Relaxed structures from a DFT study of these cases:
- (cyclopentadienyl)tris(dimethylamido)hafnium adsorbed on a full inhibitor layer of benzotriazole (bound by benzotriazole → C6H5N3*; 1.9 per nm²) on bare Ru(0001)
- the reaction [C6H4N3]H* + HfCp(NMe2)3 → [C6H4N3]Hf(C5H5)(NMe2)2* + HNMe2 (HfCp(NMe2)3 = (cyclopentadienyl)tris(dimethylamido)hafnium) at a full inhibitor layer of benzotriazole (bound by benzotriazole → C6H5N3*; 1.9 per nm²) on bare Ru(0001)
- the reaction HfCp(NMe2)3 → C11H22HfN3* + H* (by C-H scission; HfCp(NMe2)3 = (cyclopentadienyl)tris(dimethylamido)hafnium) at a full inhibitor layer of benzotriazole (bound by benzotriazole → C6H5N3*; 1.9 per nm²) on bare Ru(0001)
- the reaction HfCp(NMe2)3 → Hf(C5H5)(NMe2)2* + NMe2* (HfCp(NMe2)3 = (cyclopentadienyl)tris(dimethylamido)hafnium) at a full inhibitor layer of benzotriazole (bound by benzotriazole → C6H5N3*; 1.9 per nm²) on bare Ru(0001)
- (cyclopentadienyl)tris(dimethylamido)hafnium adsorbed on a full inhibitor layer of benzotriazole (bound by benzotriazole → C6H5N3*; 1.9 per nm²), less one molecule per cell, on bare Ru(0001)
- the reaction HfCp(NMe2)3 → C11H22HfN3* + H* (by C-H scission; HfCp(NMe2)3 = (cyclopentadienyl)tris(dimethylamido)hafnium) at a full inhibitor layer of benzotriazole (bound by benzotriazole → C6H5N3*; 1.9 per nm²), less one molecule per cell, on bare Ru(0001)

They can include metastable forms and reference structures, such as a clean host or a free molecule. Learned potentials proposed many of the starting structures, and made any amorphous part.

A slab (C23H33HfN9Ru100), relaxed in r2SCAN+rVV10 with the first 50 atoms held:
166
Lattice="13.485 0 0 -6.7425 11.6784 0 0 0 27.5" pbc="T T F"
Ru 0 1.557 6
Ru 2.697 1.557 6
Ru 5.394 1.557 6
Ru 8.091 1.557 6
Ru 10.788 1.557 6
Ru -1.349 3.893 6
Ru 1.348 3.893 6
Ru 4.045 3.893 6
Ru 6.742 3.893 6
Ru 9.439 3.893 6
Ru -2.697 6.229 6
Ru 0 6.229 6
Ru 2.697 6.229 6
Ru 5.394 6.229 6
Ru 8.091 6.229 6
Ru -4.046 8.564 6
Ru -1.349 8.564 6
Ru 1.348 8.564 6
Ru 4.045 8.564 6
Ru 6.742 8.564 6
Ru -5.394 10.9 6
Ru -2.697 10.9 6
Ru 0 10.9 6
Ru 2.697 10.9 6
Ru 5.394 10.9 6
Ru 1.348 0.779 8.126
Ru 4.045 0.779 8.126
Ru 6.742 0.779 8.126
Ru 9.439 0.779 8.126
Ru 12.136 0.779 8.126
Ru 0 3.114 8.126
Ru 2.697 3.114 8.126
Ru 5.394 3.114 8.126
Ru 8.091 3.114 8.126
Ru 10.788 3.114 8.126
Ru -1.349 5.45 8.126
Ru 1.348 5.45 8.126
Ru 4.045 5.45 8.126
Ru 6.742 5.45 8.126
Ru 9.439 5.45 8.126
Ru -2.697 7.786 8.126
Ru 0 7.786 8.126
Ru 2.697 7.786 8.126
Ru 5.394 7.786 8.126
Ru 8.091 7.786 8.126
Ru -4.046 10.121 8.126
Ru -1.349 10.121 8.126
Ru 1.348 10.121 8.126
Ru 4.045 10.121 8.126
Ru 6.742 10.121 8.126
Ru 5.396 1.546 10.228
Ru 10.797 1.564 10.235
Ru -1.315 3.902 10.207
Ru 4.041 3.883 10.236
Ru 9.434 3.871 10.241
Ru -2.67 6.235 10.239
Ru 2.705 6.215 10.239
Ru 8.062 6.245 10.21
Ru 1.349 8.529 10.215
Ru -1.357 8.575 10.25
Ru 4.074 8.572 10.21
Ru -0.032 10.921 10.228
Ru 2.741 10.916 10.218
Ru 5.401 10.886 10.25
Ru 0.041 1.591 10.285
Ru 2.686 1.568 10.274
Ru 8.078 1.569 10.281
Ru 1.345 3.866 10.274
Ru 6.739 3.892 10.26
Ru 0.002 6.22 10.26
Ru 5.404 6.251 10.289
Ru -4.048 8.577 10.264
Ru 6.732 8.56 10.267
Ru -5.384 10.915 10.254
Ru -2.7 10.909 10.258
Ru 1.362 10.127 12.186
Ru 4.068 0.758 12.275
Ru 9.481 0.776 12.288
Ru 12.167 0.769 12.262
Ru 5.418 3.065 12.26
Ru 10.775 3.071 12.286
Ru 4.054 5.425 12.275
Ru 1.372 5.471 12.278
Ru 9.413 5.484 12.25
Ru 2.653 7.74 12.295
Ru -2.685 7.767 12.32
Ru 0.03 7.821 12.338
Ru 8.063 7.821 12.31
Ru -4.042 10.101 12.294
Ru 6.779 10.109 12.27
Ru 6.791 0.737 12.384
Ru 8.093 3.137 12.424
Ru 2.731 3.162 12.418
Ru 6.751 5.478 12.369
Ru -1.348 5.575 12.445
Ru 5.372 7.815 12.403
Ru -1.354 10.152 12.416
Ru 1.326 0.731 12.461
Ru 0.064 3.087 12.477
Ru 4.034 10.241 12.463
N -1.374 3.94 13.548
N 3.9 8.644 13.628
N -2.384 6.532 14.05
N 3.031 11.296 14.022
C 1.778 10.642 14.241
H 5.25 2.808 14.271
N 11.093 3.475 14.343
C 9.938 5.736 14.283
C 8.635 6.369 14.262
N 2.779 8.292 14.341
C 1.685 9.21 14.307
C 9.959 4.288 14.351
H 4.335 5.244 14.355
H 8.638 7.456 14.446
C 0.368 8.554 14.421
C 0.578 11.509 14.382
N 3.214 3.43 14.544
C 7.402 5.648 14.504
C -0.799 9.419 14.54
C -0.698 10.832 14.541
C 8.716 3.545 14.554
H -4.91 9.975 14.6
N 1.158 0.299 14.657
C 7.488 4.233 14.657
H 6.19 10.694 14.682
H 4.118 1.537 14.753
H 2.603 5.451 14.79
H 12.575 0.748 14.85
C 4.347 2.6 14.899
C 3.472 4.81 14.935
H -1.842 6.77 14.877
H -1.705 8.986 14.945
H -3.643 11.19 14.908
H 3.524 11.608 14.856
H 7.468 0.733 14.978
Hf 1.429 2.392 15.005
H 8.824 2.556 14.986
H 6.584 6.18 14.979
H 0.371 7.637 15.012
H -1.499 11.395 15.005
H 6.649 3.714 15.092
C -4.68 10.928 15.115
C 6.551 11.637 15.126
H 0.524 5.271 15.191
H 4.646 2.754 15.943
H 3.784 4.86 15.987
H -1.019 5.221 16.042
N 0.061 3.422 16.086
C 0.022 4.866 16.077
H -4.796 10.757 16.192
H 6.542 11.511 16.219
H -1.851 3.238 16.941
H 0.487 5.303 16.975
H -0.833 1.807 17.103
C -0.819 2.898 17.106
C 2.32 1.695 17.222
H 1.327 1.25 17.338
H -3.136 11.516 17.277
C 3.496 0.893 17.478
C 2.616 3.001 17.774
H 1.923 3.828 17.839
C 4.457 1.691 18.062
H -0.507 3.22 18.11
C 3.92 3.002 18.229
H 5.456 1.378 18.34
H 4.439 3.848 18.661

A slab (C23H33HfN9Ru100), relaxed in r2SCAN+rVV10 with the first 50 atoms held:
166
Lattice="13.485 0 0 -6.7425 11.6784 0 0 0 27.5" pbc="T T F"
Ru 0 1.557 6
Ru 2.697 1.557 6
Ru 5.394 1.557 6
Ru 8.091 1.557 6
Ru 10.788 1.557 6
Ru -1.349 3.893 6
Ru 1.348 3.893 6
Ru 4.045 3.893 6
Ru 6.742 3.893 6
Ru 9.439 3.893 6
Ru -2.697 6.229 6
Ru 0 6.229 6
Ru 2.697 6.229 6
Ru 5.394 6.229 6
Ru 8.091 6.229 6
Ru -4.046 8.564 6
Ru -1.349 8.564 6
Ru 1.348 8.564 6
Ru 4.045 8.564 6
Ru 6.742 8.564 6
Ru -5.394 10.9 6
Ru -2.697 10.9 6
Ru 0 10.9 6
Ru 2.697 10.9 6
Ru 5.394 10.9 6
Ru 1.348 0.779 8.126
Ru 4.045 0.779 8.126
Ru 6.742 0.779 8.126
Ru 9.439 0.779 8.126
Ru 12.136 0.779 8.126
Ru 0 3.114 8.126
Ru 2.697 3.114 8.126
Ru 5.394 3.114 8.126
Ru 8.091 3.114 8.126
Ru 10.788 3.114 8.126
Ru -1.349 5.45 8.126
Ru 1.348 5.45 8.126
Ru 4.045 5.45 8.126
Ru 6.742 5.45 8.126
Ru 9.439 5.45 8.126
Ru -2.697 7.786 8.126
Ru 0 7.786 8.126
Ru 2.697 7.786 8.126
Ru 5.394 7.786 8.126
Ru 8.091 7.786 8.126
Ru -4.046 10.121 8.126
Ru -1.349 10.121 8.126
Ru 1.348 10.121 8.126
Ru 4.045 10.121 8.126
Ru 6.742 10.121 8.126
Ru 10.795 1.563 10.234
Ru -1.314 3.905 10.208
Ru 4.044 3.88 10.242
Ru 9.434 3.871 10.242
Ru -2.669 6.232 10.239
Ru 2.703 6.221 10.23
Ru 8.064 6.235 10.205
Ru 1.348 8.534 10.213
Ru -4.046 8.563 10.239
Ru -1.365 8.576 10.249
Ru 4.075 8.574 10.207
Ru -0.03 10.925 10.234
Ru 2.743 10.918 10.217
Ru 5.398 10.892 10.246
Ru 0.026 1.592 10.273
Ru 2.691 1.572 10.263
Ru 5.4 1.554 10.258
Ru 8.075 1.568 10.284
Ru 1.347 3.868 10.273
Ru 6.739 3.888 10.27
Ru 0 6.222 10.26
Ru 5.404 6.249 10.275
Ru 6.739 8.558 10.264
Ru -5.375 10.903 10.254
Ru -2.7 10.898 10.255
Ru 9.414 5.482 12.245
Ru 1.367 10.131 12.191
Ru 4.057 0.749 12.298
Ru 9.484 0.771 12.291
Ru 12.163 0.763 12.266
Ru 5.403 3.09 12.294
Ru 10.79 3.072 12.283
Ru 4.054 5.446 12.252
Ru 1.369 5.48 12.267
Ru 2.657 7.75 12.282
Ru -2.694 7.759 12.323
Ru 0.031 7.826 12.338
Ru 8.051 7.794 12.312
Ru 6.75 10.124 12.281
Ru 6.794 0.743 12.389
Ru 1.297 0.773 12.39
Ru 2.719 3.195 12.42
Ru 6.756 5.482 12.352
Ru -1.352 5.587 12.448
Ru 5.37 7.802 12.398
Ru -1.322 10.143 12.402
Ru -4.025 10.179 12.38
Ru 0.07 3.082 12.456
Ru 8.094 3.121 12.452
Ru 4.049 10.243 12.473
H -5.325 9.286 13.329
N -1.323 3.948 13.541
N 3.923 8.637 13.627
N 3.042 11.285 14.027
N -2.406 6.501 14.066
C 1.797 10.617 14.248
C -3.922 11.304 14.207
H 3.637 0.395 14.302
N 11.171 3.442 14.333
H 5.124 3.71 14.267
C 9.94 5.663 14.29
C 8.616 6.238 14.322
N 2.804 8.272 14.333
C 1.709 9.183 14.308
C 10.019 4.215 14.355
H 3.798 5.641 14.435
C 0.398 8.515 14.422
C 0.593 11.469 14.387
N 1.57 0.294 14.495
C 7.409 5.457 14.506
H 8.569 7.312 14.527
C -0.771 9.374 14.542
C -0.675 10.785 14.548
C 8.821 3.423 14.581
N 3.063 3.635 14.574
H 2.03 5.501 14.596
C 7.564 4.033 14.656
H 7.051 10.251 14.651
H 4.52 2.115 14.876
C 4.397 3.193 14.94
C 2.977 5.052 14.914
H -1.86 6.721 14.897
H -1.68 8.935 14.935
H 3.547 11.588 14.857
H 7.475 0.703 14.97
Hf 1.448 2.347 15.009
H 8.981 2.426 14.973
H 6.57 5.94 14.998
H 0.407 7.6 15.014
H -3.654 10.545 14.957
H -1.473 11.346 15.015
H 6.765 3.456 15.088
C -6.152 11.163 15.204
H 13.15 0.055 15.339
H 0.253 5.125 15.505
H 4.65 3.503 15.961
H 3.096 5.2 15.997
N -0.043 3.138 16.138
H -5.76 10.855 16.182
C -0.234 4.562 16.305
H -1.304 4.817 16.271
H 12.681 1.333 16.926
H 11.525 2.666 16.862
H -3.105 11.441 16.899
C -0.906 2.413 17.045
C 2.345 1.589 17.135
C 3.547 0.794 17.208
H 1.37 1.121 17.281
H 0.156 4.92 17.271
C 4.54 1.553 17.792
C 2.658 2.842 17.786
H 5.565 1.243 17.954
H 1.952 3.637 17.986
H -0.674 2.649 18.095
C 3.992 2.823 18.145
H 4.533 3.633 18.617

A slab (C23H33HfN9Ru100), relaxed in r2SCAN+rVV10 with the first 50 atoms held:
166
Lattice="13.485 0 0 -6.7425 11.6784 0 0 0 27.5" pbc="T T F"
Ru 0 1.557 6
Ru 2.697 1.557 6
Ru 5.394 1.557 6
Ru 8.091 1.557 6
Ru 10.788 1.557 6
Ru -1.349 3.893 6
Ru 1.348 3.893 6
Ru 4.045 3.893 6
Ru 6.742 3.893 6
Ru 9.439 3.893 6
Ru -2.697 6.229 6
Ru 0 6.229 6
Ru 2.697 6.229 6
Ru 5.394 6.229 6
Ru 8.091 6.229 6
Ru -4.046 8.564 6
Ru -1.349 8.564 6
Ru 1.348 8.564 6
Ru 4.045 8.564 6
Ru 6.742 8.564 6
Ru -5.394 10.9 6
Ru -2.697 10.9 6
Ru 0 10.9 6
Ru 2.697 10.9 6
Ru 5.394 10.9 6
Ru 1.348 0.779 8.126
Ru 4.045 0.779 8.126
Ru 6.742 0.779 8.126
Ru 9.439 0.779 8.126
Ru 12.136 0.779 8.126
Ru 0 3.114 8.126
Ru 2.697 3.114 8.126
Ru 5.394 3.114 8.126
Ru 8.091 3.114 8.126
Ru 10.788 3.114 8.126
Ru -1.349 5.45 8.126
Ru 1.348 5.45 8.126
Ru 4.045 5.45 8.126
Ru 6.742 5.45 8.126
Ru 9.439 5.45 8.126
Ru -2.697 7.786 8.126
Ru 0 7.786 8.126
Ru 2.697 7.786 8.126
Ru 5.394 7.786 8.126
Ru 8.091 7.786 8.126
Ru -4.046 10.121 8.126
Ru -1.349 10.121 8.126
Ru 1.348 10.121 8.126
Ru 4.045 10.121 8.126
Ru 6.742 10.121 8.126
Ru 10.789 1.551 10.233
Ru -1.311 3.903 10.221
Ru 6.731 3.887 10.247
Ru 9.437 3.873 10.23
Ru -2.663 6.234 10.23
Ru 2.707 6.227 10.238
Ru 8.066 6.236 10.199
Ru 1.353 8.548 10.233
Ru -4.047 8.558 10.231
Ru -1.363 8.575 10.245
Ru 4.075 8.574 10.209
Ru -2.695 10.901 10.241
Ru -0.022 10.92 10.223
Ru 2.732 10.901 10.236
Ru 5.398 10.891 10.249
Ru 0.032 1.589 10.283
Ru 2.686 1.571 10.276
Ru 5.394 1.569 10.264
Ru 8.099 1.569 10.272
Ru 1.346 3.861 10.278
Ru 4.035 3.863 10.258
Ru -0.006 6.232 10.275
Ru 5.405 6.248 10.266
Ru 6.745 8.557 10.255
Ru -5.381 10.911 10.257
Ru 9.417 5.489 12.232
Ru 4.056 0.772 12.323
Ru 6.747 0.814 12.309
Ru 9.502 0.762 12.311
Ru 12.165 0.756 12.268
Ru 5.4 3.074 12.289
Ru 10.771 3.067 12.27
Ru 4.066 5.42 12.256
Ru 1.371 5.472 12.27
Ru 6.748 5.479 12.333
Ru -2.696 7.759 12.317
Ru 2.683 7.751 12.288
Ru 8.066 7.799 12.307
Ru 6.756 10.125 12.286
Ru -4.014 10.174 12.337
Ru 1.349 10.168 12.262
Ru 1.299 0.78 12.43
Ru 0.039 3.071 12.422
Ru 8.08 3.12 12.423
Ru -1.371 5.586 12.441
Ru 0.028 7.83 12.361
Ru 5.398 7.787 12.38
Ru -1.311 10.159 12.372
Ru 2.663 3.191 12.489
Ru 4.07 10.227 12.48
H -5.316 9.304 13.314
N -1.357 3.962 13.552
N 4.019 8.6 13.622
N -2.432 6.5 14.071
N 3.075 11.221 14.069
C -3.729 11.284 14.103
H 3.807 0.449 14.182
H 1.847 5.825 14.196
N 11.091 3.47 14.304
C 9.941 4.249 14.323
H 4.113 5.396 14.299
C 9.893 5.693 14.282
C 8.581 6.299 14.302
C 1.825 9.02 14.338
C 1.884 10.466 14.292
C 0.625 11.172 14.256
N 2.937 8.162 14.356
H 7.428 0.576 14.45
C 8.723 3.468 14.534
C 7.357 5.541 14.479
H 8.557 7.37 14.525
C 0.53 8.329 14.49
C -0.643 10.516 14.484
N 1.763 0.177 14.563
N 2.636 3.882 14.627
C 7.471 4.115 14.599
C -0.665 9.107 14.592
H 4.729 3.749 14.697
H 6.867 10.474 14.655
H 0.632 4.59 14.778
H -3.333 10.549 14.819
C 3.937 4.464 14.905
C 1.658 4.943 14.874
H -1.883 6.683 14.909
H 3.617 11.453 14.897
H 8.861 2.48 14.959
H 6.637 3.554 14.996
H 6.522 6.044 14.957
H 0.563 7.371 14.999
H -1.566 8.645 14.973
H -1.423 11.096 14.957
H 12.37 0.85 15.056
C -5.807 10.88 15.279
Hf 1.769 2.072 15.493
H -5.194 10.042 15.628
H 4.025 4.836 15.936
H 1.808 5.394 15.868
C 12.285 1.43 15.985
H 11.3 1.902 15.967
N -0.162 2.447 16.057
H -6.281 11.335 16.149
H 4.854 2.213 16.294
H -1.445 4.04 16.534
H -2.962 11.471 16.648
H 12.321 0.737 16.843
C 3.935 2 16.819
C 3.374 0.723 17.011
C -0.578 3.507 16.951
H 0.218 4.236 17.114
C 3.095 2.94 17.482
H 3.26 4.003 17.565
C 2.187 0.867 17.76
H -0.877 3.119 17.938
H 1.529 0.07 18.073
C 2.031 2.234 18.069
H 1.226 2.662 18.642

A slab (C12H10N6Ru100), relaxed in r2SCAN+rVV10 with the first 50 atoms held:
128
Lattice="13.485 0 0 -6.7425 11.6784 0 0 0 22.5" pbc="T T F"
Ru 0 1.557 6
Ru 2.697 1.557 6
Ru 5.394 1.557 6
Ru 8.091 1.557 6
Ru 10.788 1.557 6
Ru -1.349 3.893 6
Ru 1.348 3.893 6
Ru 4.045 3.893 6
Ru 6.742 3.893 6
Ru 9.439 3.893 6
Ru -2.697 6.229 6
Ru 0 6.229 6
Ru 2.697 6.229 6
Ru 5.394 6.229 6
Ru 8.091 6.229 6
Ru -4.046 8.564 6
Ru -1.349 8.564 6
Ru 1.348 8.564 6
Ru 4.045 8.564 6
Ru 6.742 8.564 6
Ru -5.394 10.9 6
Ru -2.697 10.9 6
Ru 0 10.9 6
Ru 2.697 10.9 6
Ru 5.394 10.9 6
Ru 1.348 0.779 8.126
Ru 4.045 0.779 8.126
Ru 6.742 0.779 8.126
Ru 9.439 0.779 8.126
Ru 12.136 0.779 8.126
Ru 0 3.114 8.126
Ru 2.697 3.114 8.126
Ru 5.394 3.114 8.126
Ru 8.091 3.114 8.126
Ru 10.788 3.114 8.126
Ru -1.349 5.45 8.126
Ru 1.348 5.45 8.126
Ru 4.045 5.45 8.126
Ru 6.742 5.45 8.126
Ru 9.439 5.45 8.126
Ru -2.697 7.786 8.126
Ru 0 7.786 8.126
Ru 2.697 7.786 8.126
Ru 5.394 7.786 8.126
Ru 8.091 7.786 8.126
Ru -4.046 10.121 8.126
Ru -1.349 10.121 8.126
Ru 1.348 10.121 8.126
Ru 4.045 10.121 8.126
Ru 6.742 10.121 8.126
Ru 2.699 1.56 10.25
Ru 10.791 1.552 10.235
Ru -1.313 3.902 10.218
Ru 6.737 3.889 10.24
Ru 9.439 3.869 10.235
Ru -2.664 6.233 10.241
Ru 2.702 6.217 10.246
Ru 8.065 6.245 10.208
Ru 1.35 8.542 10.24
Ru 4.08 8.572 10.216
Ru -0.028 10.918 10.224
Ru 2.73 10.897 10.241
Ru 0.023 1.579 10.268
Ru 5.392 1.56 10.254
Ru 8.097 1.568 10.27
Ru 1.349 3.878 10.265
Ru 4.05 3.884 10.251
Ru -0.004 6.225 10.277
Ru 5.401 6.245 10.267
Ru -4.044 8.576 10.262
Ru -1.358 8.567 10.258
Ru 6.742 8.559 10.26
Ru -5.383 10.907 10.255
Ru -2.697 10.901 10.252
Ru 5.402 10.886 10.264
Ru 9.409 5.478 12.237
Ru 1.356 0.783 12.311
Ru 4.032 0.801 12.295
Ru 6.729 0.808 12.31
Ru 9.496 0.758 12.311
Ru 12.192 0.756 12.279
Ru 2.699 3.121 12.315
Ru 5.37 3.091 12.294
Ru 10.777 3.058 12.29
Ru 1.404 5.441 12.293
Ru 4.034 5.387 12.285
Ru 2.68 7.729 12.297
Ru -2.696 7.756 12.343
Ru 8.07 7.829 12.312
Ru -4.055 10.126 12.299
Ru 6.814 10.147 12.301
Ru 1.332 10.162 12.259
Ru 0.062 3.079 12.407
Ru 8.091 3.113 12.411
Ru 6.736 5.461 12.356
Ru 0.032 7.809 12.374
Ru 5.41 7.783 12.388
Ru -1.354 10.158 12.383
Ru -1.355 5.552 12.467
Ru 4.062 10.229 12.469
N -1.354 3.917 13.586
N 4.018 8.603 13.603
N -2.428 6.464 14.074
N 3.049 11.219 14.061
N 11.09 3.425 14.344
C 9.936 4.211 14.345
C 9.895 5.66 14.281
C 8.587 6.279 14.281
C 1.834 9.004 14.346
C 1.864 10.454 14.288
C 0.584 11.13 14.254
H 7.364 0.54 14.431
N 2.956 8.164 14.355
C 8.697 3.451 14.536
C 7.358 5.542 14.484
H 8.577 7.362 14.482
C 0.557 8.296 14.522
C -0.673 10.452 14.501
C 7.448 4.116 14.597
C -0.652 9.042 14.627
H -1.876 6.63 14.913
H 3.592 11.463 14.885
H 8.815 2.464 14.967
H 6.585 3.575 14.966
H 6.524 6.053 14.953
H 0.625 7.317 14.985
H -1.544 8.564 15.004
H -1.485 11.012 14.951
